Relaxed structures from a DFT study of SiIOC(CH3)(CHC(CH3)(O)) adsorbed on Co/Si-terminated CoSi(100)

They can include metastable forms and reference structures, such as a clean host or a free molecule. Learned potentials proposed many of the starting structures, and made any amorphous part.

A slab (C5Co48H7IO2Si49), relaxed in rev-vdW-DF2 with the first 48 atoms held:
112
Lattice="12.4992 0 0 -3.1248 9.3744 0 0 0 25" pbc="T T F"
Co 0 2.219 6
Co 6.25 2.219 6
Co 3.125 5.344 6
Co 9.374 5.344 6
Co 0 8.469 6
Co 6.25 8.469 6
Si 0.983 0 6.055
Si 7.232 0 6.055
Si 4.107 3.125 6.055
Si 10.357 3.125 6.055
Si 0.983 6.25 6.055
Si 7.232 6.25 6.055
Si 4.687 0.58 6.874
Si 10.937 0.58 6.874
Co 2.468 1.562 6.929
Co 8.718 1.562 6.929
Si 1.562 3.704 6.874
Si 7.812 3.704 6.874
Co -0.657 4.687 6.929
Co 5.593 4.687 6.929
Si -1.562 6.829 6.874
Si 4.687 6.829 6.874
Co 2.468 7.812 6.929
Co 8.718 7.812 6.929
Co 4.687 2.468 8.21
Co 10.937 2.468 8.21
Co 1.562 5.593 8.21
Co 7.812 5.593 8.21
Co -1.562 8.718 8.21
Co 4.687 8.718 8.21
Si 0.58 1.562 8.264
Si 6.829 1.562 8.264
Si 3.704 4.687 8.264
Si 9.954 4.687 8.264
Si 0.58 7.812 8.264
Si 6.829 7.812 8.264
Co 5.344 0 9.139
Co 11.594 0 9.139
Si 3.125 0.983 9.084
Si 9.374 0.983 9.084
Co 2.219 3.125 9.139
Co 8.469 3.125 9.139
Si 0 4.107 9.084
Si 6.25 4.107 9.084
Co -0.906 6.25 9.139
Co 5.344 6.25 9.139
Si 3.125 7.232 9.084
Si 9.374 7.232 9.084
Co 0.006 2.208 10.423
Co 6.261 2.222 10.425
Co 3.132 5.339 10.421
Co 9.386 5.333 10.43
Co 0.016 8.461 10.418
Co 6.262 8.494 10.421
Si 7.235 0.015 10.485
Si 4.101 3.127 10.489
Si 10.352 3.111 10.515
Si 0.987 6.241 10.502
Si 7.238 6.256 10.474
Si -2.14 9.373 10.489
Si 4.689 0.55 11.302
Si 10.972 0.574 11.321
Co 2.478 1.527 11.315
Si 1.565 3.682 11.302
Si 7.83 3.707 11.318
Co -0.634 4.635 11.311
Co 5.597 4.699 11.304
Si -1.532 6.798 11.285
Si 4.689 6.823 11.306
Co 2.484 7.778 11.321
Co 8.739 7.782 11.317
Co 8.721 1.572 11.395
Co 4.704 2.465 12.599
Co 1.626 5.598 12.622
Co 7.877 5.622 12.633
Co -1.499 8.713 12.586
Co 4.716 8.735 12.576
Co 10.951 2.449 12.653
Si 6.812 7.877 12.715
Si 6.831 1.528 12.768
Si 0.594 1.508 12.905
Si 9.99 4.616 12.882
Si 3.741 4.687 12.885
Si 0.623 7.784 12.873
Co 2.211 3.058 13.393
Si 6.22 4.028 13.382
Co -0.893 6.165 13.383
Si 9.53 7.131 13.436
Co 2.219 9.311 13.434
Si 3.211 0.921 13.47
Si 0.1 4.038 13.463
Co 5.424 6.196 13.497
Si 3.251 7.196 13.496
Co 8.486 9.24 13.45
Si 9.502 0.916 13.624
Co 8.366 3.131 13.6
Si 7.228 5.95 14.822
O 8.905 0.594 15.275
H 6.137 0.123 15.438
C 8.662 3.735 15.535
C 7.687 2.652 15.568
C 7.877 1.265 15.745
H 10.693 4.388 15.842
H 6.684 2.982 15.862
O 8.086 4.969 15.896
I 8.465 8.294 15.9
H 10.472 2.621 15.975
C 10.012 3.595 16.189
C 6.793 0.436 16.313
H 4.06 8.874 16.73
H 6.153 0.971 17.025
H 9.89 3.71 17.28

A slab (C5Co48H7IO2Si49), relaxed in rev-vdW-DF2 with the first 48 atoms held:
112
Lattice="12.4992 0 0 -3.1248 9.3744 0 0 0 25" pbc="T T F"
Co 0 2.219 6
Co 6.25 2.219 6
Co 3.125 5.344 6
Co 9.374 5.344 6
Co 0 8.469 6
Co 6.25 8.469 6
Si 0.983 0 6.055
Si 7.232 0 6.055
Si 4.107 3.125 6.055
Si 10.357 3.125 6.055
Si 0.983 6.25 6.055
Si 7.232 6.25 6.055
Si 4.687 0.58 6.874
Si 10.937 0.58 6.874
Co 2.468 1.562 6.929
Co 8.718 1.562 6.929
Si 1.562 3.704 6.874
Si 7.812 3.704 6.874
Co -0.657 4.687 6.929
Co 5.593 4.687 6.929
Si -1.562 6.829 6.874
Si 4.687 6.829 6.874
Co 2.468 7.812 6.929
Co 8.718 7.812 6.929
Co 4.687 2.468 8.21
Co 10.937 2.468 8.21
Co 1.562 5.593 8.21
Co 7.812 5.593 8.21
Co -1.562 8.718 8.21
Co 4.687 8.718 8.21
Si 0.58 1.562 8.264
Si 6.829 1.562 8.264
Si 3.704 4.687 8.264
Si 9.954 4.687 8.264
Si 0.58 7.812 8.264
Si 6.829 7.812 8.264
Co 5.344 0 9.139
Co 11.594 0 9.139
Si 3.125 0.983 9.084
Si 9.374 0.983 9.084
Co 2.219 3.125 9.139
Co 8.469 3.125 9.139
Si 0 4.107 9.084
Si 6.25 4.107 9.084
Co -0.906 6.25 9.139
Co 5.344 6.25 9.139
Si 3.125 7.232 9.084
Si 9.374 7.232 9.084
Co 0.014 2.229 10.412
Co 6.266 2.213 10.416
Co 3.136 5.333 10.415
Co 9.39 5.36 10.43
Co 0.002 8.46 10.433
Co 6.254 8.462 10.421
Si 4.111 3.122 10.484
Si 10.359 3.145 10.481
Si 0.978 6.233 10.509
Si 7.228 6.256 10.492
Si -2.139 9.366 10.491
Si 4.11 9.366 10.501
Si 4.715 0.554 11.285
Si 10.929 0.568 11.299
Co 2.487 1.53 11.318
Co 8.729 1.528 11.315
Si 1.596 3.699 11.303
Si 7.815 3.683 11.298
Co 5.599 4.654 11.31
Si -1.548 6.838 11.338
Si 4.69 6.809 11.302
Co 2.49 7.764 11.305
Co 8.73 7.816 11.33
Co -0.649 4.691 11.381
Co 4.753 2.47 12.583
Co 10.953 2.48 12.558
Co 1.587 5.57 12.634
Co 7.831 5.599 12.595
Co 4.745 8.726 12.624
Si 0.552 1.614 12.695
Co -1.491 8.77 12.705
Si 9.976 4.691 12.8
Si 0.625 7.754 12.826
Si 6.874 1.539 12.876
Si 3.716 4.634 12.889
Si 6.86 7.806 12.882
Si 3.274 0.907 13.432
Co 2.227 2.995 13.438
Co 8.47 3.078 13.403
Co 5.333 6.183 13.393
Si 9.36 7.148 13.445
Co 2.226 9.296 13.392
Si 9.483 0.962 13.498
Si 6.34 4.054 13.463
Si 3.218 7.16 13.461
Co 8.51 9.328 13.486
Si 0.112 3.991 13.571
Co -1.001 6.289 13.599
Si -2.27 9.152 14.868
O -0.572 3.964 15.146
C -1.218 5.195 15.321
H 9.282 4.402 15.553
C -0.268 6.257 15.633
H 0.772 5.92 15.679
H 1.1 8.977 15.688
I 2.06 2.175 15.896
C 10.004 5.034 16.101
C -0.451 7.556 16.081
O -1.657 8.165 16.139
H 9.533 6 16.323
C 0.722 8.348 16.535
H 1.55 7.7 16.847
H 10.24 4.518 17.047
H 0.444 9.038 17.342

A slab (C5Co48H7IO2Si49), relaxed in rev-vdW-DF2 with the first 48 atoms held:
112
Lattice="12.4992 0 0 -3.1248 9.3744 0 0 0 25" pbc="T T F"
Co 0 2.219 6
Co 6.25 2.219 6
Co 3.125 5.344 6
Co 9.374 5.344 6
Co 0 8.469 6
Co 6.25 8.469 6
Si 0.983 0 6.055
Si 7.232 0 6.055
Si 4.107 3.125 6.055
Si 10.357 3.125 6.055
Si 0.983 6.25 6.055
Si 7.232 6.25 6.055
Si 4.687 0.58 6.874
Si 10.937 0.58 6.874
Co 2.468 1.562 6.929
Co 8.718 1.562 6.929
Si 1.562 3.704 6.874
Si 7.812 3.704 6.874
Co -0.657 4.687 6.929
Co 5.593 4.687 6.929
Si -1.562 6.829 6.874
Si 4.687 6.829 6.874
Co 2.468 7.812 6.929
Co 8.718 7.812 6.929
Co 4.687 2.468 8.21
Co 10.937 2.468 8.21
Co 1.562 5.593 8.21
Co 7.812 5.593 8.21
Co -1.562 8.718 8.21
Co 4.687 8.718 8.21
Si 0.58 1.562 8.264
Si 6.829 1.562 8.264
Si 3.704 4.687 8.264
Si 9.954 4.687 8.264
Si 0.58 7.812 8.264
Si 6.829 7.812 8.264
Co 5.344 0 9.139
Co 11.594 0 9.139
Si 3.125 0.983 9.084
Si 9.374 0.983 9.084
Co 2.219 3.125 9.139
Co 8.469 3.125 9.139
Si 0 4.107 9.084
Si 6.25 4.107 9.084
Co -0.906 6.25 9.139
Co 5.344 6.25 9.139
Si 3.125 7.232 9.084
Si 9.374 7.232 9.084
Co 0.004 2.214 10.435
Co 6.256 2.213 10.418
Co 3.142 5.34 10.416
Co 9.401 5.361 10.418
Co -0.002 8.455 10.43
Co 6.279 8.472 10.428
Si 7.242 0.008 10.47
Si 4.103 3.121 10.489
Si 10.359 3.135 10.491
Si 0.993 6.228 10.474
Si 7.248 6.263 10.492
Si -2.155 9.363 10.517
Si 4.705 0.567 11.308
Si 10.951 0.572 11.347
Co 2.459 1.522 11.31
Co 8.717 1.55 11.292
Si 1.557 3.677 11.313
Si 7.811 3.69 11.293
Co -0.655 4.686 11.338
Co 5.605 4.654 11.302
Si -1.547 6.829 11.315
Si 4.714 6.808 11.287
Co 2.518 7.791 11.288
Co 8.761 7.809 11.403
Co 4.72 2.476 12.599
Co 10.957 2.506 12.608
Co 1.622 5.583 12.59
Co 7.862 5.586 12.571
Co 4.733 8.741 12.576
Si 0.668 7.74 12.663
Co -1.507 8.701 12.742
Si 6.849 7.823 12.786
Si 0.559 1.541 12.868
Si 6.834 1.523 12.872
Si 3.748 4.649 12.869
Si 10.007 4.678 12.905
Si 3.197 0.958 13.427
Si 9.393 0.989 13.437
Co 2.195 3.059 13.421
Co 8.438 3.086 13.408
Co 5.357 6.196 13.392
Si 3.258 7.149 13.435
Co 2.223 9.227 13.45
Si 0.087 4.09 13.516
Si 6.336 4.066 13.461
Co -0.84 6.241 13.49
Si 9.432 7.05 13.589
Co 8.344 9.362 13.628
Si -0.86 7.979 14.871
O 8.855 7.075 15.207
H 6.179 6.97 15.348
C 7.993 8.174 15.327
H 1.59 2.105 15.719
C 11.67 0.067 15.759
C 6.675 7.77 15.938
I 1.584 8.827 15.927
H 10.954 0.84 16.048
H 5.977 8.614 16.027
C 0.489 0.336 16.108
O -1.679 8.77 16.133
C 0.947 1.68 16.532
H 0.113 2.374 16.695
H 6.873 7.349 16.939
H 1.582 1.612 17.427

A slab (C5Co48H7IO2Si49), relaxed in rev-vdW-DF2 with the first 48 atoms held:
112
Lattice="12.4992 0 0 -3.1248 9.3744 0 0 0 25" pbc="T T F"
Co 0 2.219 6
Co 6.25 2.219 6
Co 3.125 5.344 6
Co 9.374 5.344 6
Co 0 8.469 6
Co 6.25 8.469 6
Si 0.983 0 6.055
Si 7.232 0 6.055
Si 4.107 3.125 6.055
Si 10.357 3.125 6.055
Si 0.983 6.25 6.055
Si 7.232 6.25 6.055
Si 4.687 0.58 6.874
Si 10.937 0.58 6.874
Co 2.468 1.562 6.929
Co 8.718 1.562 6.929
Si 1.562 3.704 6.874
Si 7.812 3.704 6.874
Co -0.657 4.687 6.929
Co 5.593 4.687 6.929
Si -1.562 6.829 6.874
Si 4.687 6.829 6.874
Co 2.468 7.812 6.929
Co 8.718 7.812 6.929
Co 4.687 2.468 8.21
Co 10.937 2.468 8.21
Co 1.562 5.593 8.21
Co 7.812 5.593 8.21
Co -1.562 8.718 8.21
Co 4.687 8.718 8.21
Si 0.58 1.562 8.264
Si 6.829 1.562 8.264
Si 3.704 4.687 8.264
Si 9.954 4.687 8.264
Si 0.58 7.812 8.264
Si 6.829 7.812 8.264
Co 5.344 0 9.139
Co 11.594 0 9.139
Si 3.125 0.983 9.084
Si 9.374 0.983 9.084
Co 2.219 3.125 9.139
Co 8.469 3.125 9.139
Si 0 4.107 9.084
Si 6.25 4.107 9.084
Co -0.906 6.25 9.139
Co 5.344 6.25 9.139
Si 3.125 7.232 9.084
Si 9.374 7.232 9.084
Co 0.011 2.21 10.422
Co 6.249 2.219 10.435
Co 3.141 5.349 10.417
Co 9.386 5.341 10.417
Co 0.028 8.477 10.428
Co 6.256 8.456 10.432
Si 0.994 0.007 10.483
Si 7.232 0.002 10.491
Si 4.101 3.125 10.507
Si 10.356 3.122 10.485
Si 7.24 6.231 10.481
Si 0.99 6.26 10.493
Si 10.965 0.565 11.31
Co 2.473 1.53 11.327
Co 8.719 1.534 11.296
Si 1.562 3.691 11.288
Si 7.803 3.688 11.31
Co -0.645 4.655 11.3
Co 5.585 4.687 11.346
Si -1.539 6.809 11.287
Si 4.693 6.832 11.308
Co 2.503 7.825 11.33
Co 8.768 7.791 11.3
Si 4.693 0.561 11.356
Co 4.68 2.449 12.625
Co 10.974 2.48 12.597
Co 1.602 5.606 12.593
Co 7.854 5.583 12.604
Co -1.495 8.727 12.585
Si 6.913 7.736 12.691
Co 4.782 8.741 12.703
Si 6.813 1.559 12.815
Si 0.625 7.823 12.834
Si 0.587 1.516 12.888
Si 3.751 4.655 12.9
Si 9.989 4.653 12.873
Si 9.464 0.962 13.409
Co 2.181 3.096 13.371
Co 8.443 3.057 13.418
Si 0.082 4.059 13.45
Co -0.892 6.191 13.38
Si 3.148 7.12 13.445
Si 9.511 7.148 13.446
Si 6.311 4.081 13.518
Co 5.35 6.243 13.497
Co 8.468 9.223 13.472
Si 3.127 0.97 13.604
Co 2.264 9.259 13.621
Si 5.221 7.97 14.872
O 3.13 0.502 15.252
C 1.218 9.15 15.38
H 8.199 1.915 15.529
C 5.468 0.659 15.645
H 0.321 7.2 15.628
H 5.192 1.717 15.675
I 7.696 8.868 15.921
C 6.771 0.421 16.068
O 4.213 8.566 16.132
C 1.01 7.879 16.158
H 1.958 7.356 16.342
C 7.634 1.566 16.444
H 7.05 2.426 16.793
H 0.543 8.137 17.124
H 8.39 1.278 17.185

A slab (C5Co48H7IO2Si49), relaxed in rev-vdW-DF2 with the first 48 atoms held:
112
Lattice="12.4992 0 0 -3.1248 9.3744 0 0 0 25" pbc="T T F"
Co 0 2.219 6
Co 6.25 2.219 6
Co 3.125 5.344 6
Co 9.374 5.344 6
Co 0 8.469 6
Co 6.25 8.469 6
Si 0.983 0 6.055
Si 7.232 0 6.055
Si 4.107 3.125 6.055
Si 10.357 3.125 6.055
Si 0.983 6.25 6.055
Si 7.232 6.25 6.055
Si 4.687 0.58 6.874
Si 10.937 0.58 6.874
Co 2.468 1.562 6.929
Co 8.718 1.562 6.929
Si 1.562 3.704 6.874
Si 7.812 3.704 6.874
Co -0.657 4.687 6.929
Co 5.593 4.687 6.929
Si -1.562 6.829 6.874
Si 4.687 6.829 6.874
Co 2.468 7.812 6.929
Co 8.718 7.812 6.929
Co 4.687 2.468 8.21
Co 10.937 2.468 8.21
Co 1.562 5.593 8.21
Co 7.812 5.593 8.21
Co -1.562 8.718 8.21
Co 4.687 8.718 8.21
Si 0.58 1.562 8.264
Si 6.829 1.562 8.264
Si 3.704 4.687 8.264
Si 9.954 4.687 8.264
Si 0.58 7.812 8.264
Si 6.829 7.812 8.264
Co 5.344 0 9.139
Co 11.594 0 9.139
Si 3.125 0.983 9.084
Si 9.374 0.983 9.084
Co 2.219 3.125 9.139
Co 8.469 3.125 9.139
Si 0 4.107 9.084
Si 6.25 4.107 9.084
Co -0.906 6.25 9.139
Co 5.344 6.25 9.139
Si 3.125 7.232 9.084
Si 9.374 7.232 9.084
Co 0.006 2.208 10.423
Co 6.261 2.222 10.425
Co 3.132 5.339 10.421
Co 9.386 5.333 10.43
Co 0.016 8.461 10.418
Co 6.262 8.494 10.421
Si 7.235 0.014 10.485
Si 4.101 3.127 10.489
Si 10.352 3.111 10.515
Si 0.987 6.241 10.502
Si 7.238 6.256 10.474
Si -2.14 9.373 10.489
Si 4.689 0.55 11.302
Si 10.972 0.574 11.321
Co 2.478 1.527 11.315
Si 1.565 3.682 11.302
Si 7.829 3.707 11.318
Co -0.634 4.635 11.311
Co 5.597 4.699 11.304
Si -1.532 6.798 11.285
Si 4.689 6.823 11.305
Co 2.484 7.778 11.321
Co 8.739 7.782 11.318
Co 8.721 1.572 11.395
Co 4.704 2.465 12.598
Co 1.626 5.598 12.622
Co 7.877 5.622 12.634
Co -1.499 8.713 12.586
Co 4.716 8.735 12.576
Co 10.951 2.449 12.652
Si 6.812 7.877 12.715
Si 6.831 1.528 12.769
Si 0.594 1.508 12.904
Si 9.99 4.616 12.882
Si 3.741 4.687 12.884
Si 0.623 7.784 12.873
Co 2.211 3.058 13.393
Si 6.219 4.028 13.382
Co -0.893 6.165 13.383
Si 9.53 7.131 13.437
Co 2.219 9.311 13.434
Si 3.211 0.921 13.47
Si 0.1 4.038 13.463
Co 5.423 6.196 13.497
Si 3.251 7.196 13.496
Co 8.486 9.24 13.45
Si 9.503 0.916 13.624
Co 8.365 3.13 13.599
Si 7.226 5.949 14.823
O 8.908 0.593 15.275
H 6.143 0.114 15.444
C 8.659 3.734 15.536
C 7.687 2.649 15.566
C 7.88 1.262 15.746
H 10.686 4.394 15.845
H 6.682 2.976 15.859
O 8.081 4.967 15.898
I 8.466 8.293 15.9
H 10.472 2.625 15.97
C 10.009 3.596 16.188
C 6.799 0.431 16.317
H 4.07 8.871 16.736
H 6.16 0.966 17.028
H 9.886 3.706 17.28
